Relaxed surfaces of Cu4In3AlSe8 (P1)

Miller indices refer to the conventional cell with roughly a = 5.8 Å, b = 7.1 Å, c = 10.9 Å, alpha = 89.8°, beta = 74.5°, gamma = 65.8°. A slab's termination, or an adsorbate's site, needn't be the most stable one. Unless it was free, the lattice is the bulk crystal's, which may come from another functional.

A (001) slab (2 Al, 8 Cu, 6 In and 16 Se atoms), relaxed in r2SCAN+rVV10 with the first 18 atoms held:
32
Lattice="5.7213 0 0 -2.8605 6.4075 0 0 0 34.2461" pbc="T T F"
Se 4.289 0.742 11.896
Cu 0.014 2.605 12.406
Se -1.344 4.472 13.133
Cu 0.016 6.391 13.684
Se 1.558 1.96 14.151
Al 2.876 3.835 14.907
Se 1.386 5.631 15.517
In 0.017 1.276 16.138
Se 4.207 3.275 16.837
Cu -0.013 5.072 17.409
Se 1.604 0.609 18.083
Cu 2.848 2.562 18.696
Se 1.394 4.382 19.241
In 2.85 6.392 20.03
Se 4.08 1.919 20.656
In -0.014 3.818 21.357
Se -1.435 5.846 22.136
Cu 2.873 1.301 22.646
Se 4.086 2.001 7.434
Cu -0.035 0.624 8.199
Cu -0.328 3.302 8.817
Se -1.325 5.608 9.033
In 3.006 1.308 9.672
Se 1.301 3.171 10.46
In 2.872 5.157 11.111
Se 1.516 3.196 23.367
Cu 2.989 5.042 24.022
Se 4.507 0.663 24.322
Al 0.022 2.609 25.199
In 2.439 0.152 25.741
Se -1.524 4.278 25.943
Se 1.318 1.973 27.045

A (001) slab (2 Al, 8 Cu, 6 In and 16 Se atoms), relaxed in r2SCAN+rVV10 with the first 18 atoms held:
32
Lattice="5.7213 0 0 -2.8605 6.4075 0 0 0 34.3082" pbc="T T F"
Se 4.207 3.275 11.601
Cu -0.013 5.072 12.173
Se 1.604 0.609 12.846
Cu 2.848 2.562 13.459
Se 1.394 4.382 14.004
In 2.85 6.392 14.794
Se 4.08 1.919 15.419
In -0.014 3.818 16.121
Se -1.435 5.846 16.899
Cu 2.873 1.301 17.409
Se 1.515 3.168 18.136
Cu 2.875 5.088 18.686
Se 4.417 0.657 19.153
Al 0.013 2.531 19.91
Se -1.477 4.327 20.52
In 0.015 6.38 21.14
Se 1.344 1.971 21.84
Cu 2.845 3.769 22.412
Se -1.73 4.515 7.584
Cu -0.003 3.206 8.213
Cu -0.309 5.838 8.845
Se 1.685 1.839 8.913
Al 2.957 3.813 9.585
Se 1.451 5.595 10.326
In 0.037 1.302 10.891
Se 1.583 5.717 23.095
Cu 0.102 1.174 23.773
Se -1.358 3.08 24.155
In -0.03 5.175 25.1
Se 1.119 0.542 25.84
In 2.435 2.702 25.773
Se 1.409 4.54 27.117

A (01-4) slab (5 Al, 20 Cu, 15 In and 40 Se atoms), relaxed in r2SCAN+rVV10 with the first 28 atoms held:
80
Lattice="5.7213 0 0 2.8624 26.3931 0 0 0 26.5445" pbc="T T F"
Cu 2.877 21.976 11.124
Se 7.24 19.973 11.179
Cu 2.879 17.99 11.416
Al 2.878 13.966 11.782
Se 7.282 15.988 11.752
Se 1.388 12.074 11.917
In 2.88 9.941 12.141
Se 1.349 7.828 12.272
Cu 2.85 5.95 12.442
Se 1.606 3.896 12.576
Cu 2.851 1.858 12.769
In 5.714 24.204 13.024
Se 4.258 26.362 12.972
Se 4.084 22.178 13.198
In 5.711 20.156 13.288
Se 4.29 17.985 13.358
Cu 5.738 16.07 13.61
Se 4.38 14.068 13.665
Cu 5.74 12.085 13.902
Se 4.421 10.082 14.238
Al 5.738 8.06 14.268
Se 4.248 6.169 14.403
In 5.741 4.036 14.627
Se 4.209 1.923 14.758
Cu 5.711 0.044 14.928
Se 7.33 24.384 15.062
Cu 2.852 22.346 15.254
Se 7.119 20.457 15.458
Se 6.956 19.745 7.296
Se 7.238 15.808 7.391
Se 6.942 11.984 7.627
In 7.587 22.381 7.878
Se 1.218 7.716 8.004
Cu 2.416 17.887 8.052
Se 1.365 3.457 8.344
Cu 2.42 13.875 8.318
Se 4.4 25.788 8.507
In 2.368 9.988 8.558
In 2.443 5.692 8.957
Cu 2.403 1.475 9.113
Se 4.327 21.85 9.208
Cu 5.607 23.844 9.173
Al 5.688 19.851 9.268
In 5.857 15.824 9.518
Se 4.274 17.918 9.504
Cu 5.922 11.878 9.779
Se 4.251 13.721 9.824
Cu 5.838 7.825 10.146
Se 4.47 9.854 10.066
In 5.688 3.587 10.559
Se 4.393 5.914 10.568
Se 4.121 1.58 10.734
In 3.058 26.006 10.661
Se 7.213 23.918 10.912
Se 6.97 16.4 15.646
In 3.031 18.412 15.647
Se 1.572 12.055 15.773
In 2.826 14.399 15.755
Se 1.518 8.116 16.153
Cu 2.989 10.101 16.224
Cu 3.169 6.153 16.589
Se 1.587 4.227 16.692
Se 1.404 0.32 16.839
Al 2.949 2.197 16.843
Se 4.367 22.371 17.141
In 5.733 24.612 17.13
Cu 5.241 16.482 17.25
In 5.312 12.253 17.35
Cu 5.911 20.453 17.57
In 5.183 8.039 17.729
Se 4.407 18.562 17.779
Cu 5.317 4.18 17.998
Se 4.23 14.481 17.964
Cu 5.271 0.256 18.287
Se 4.06 10.287 18.381
Al 2.483 22.487 18.584
Se 4.201 2.263 18.797
Se 4.127 6.054 18.762
Se 7.324 24.61 19.184
Se 7.373 20.555 19.396
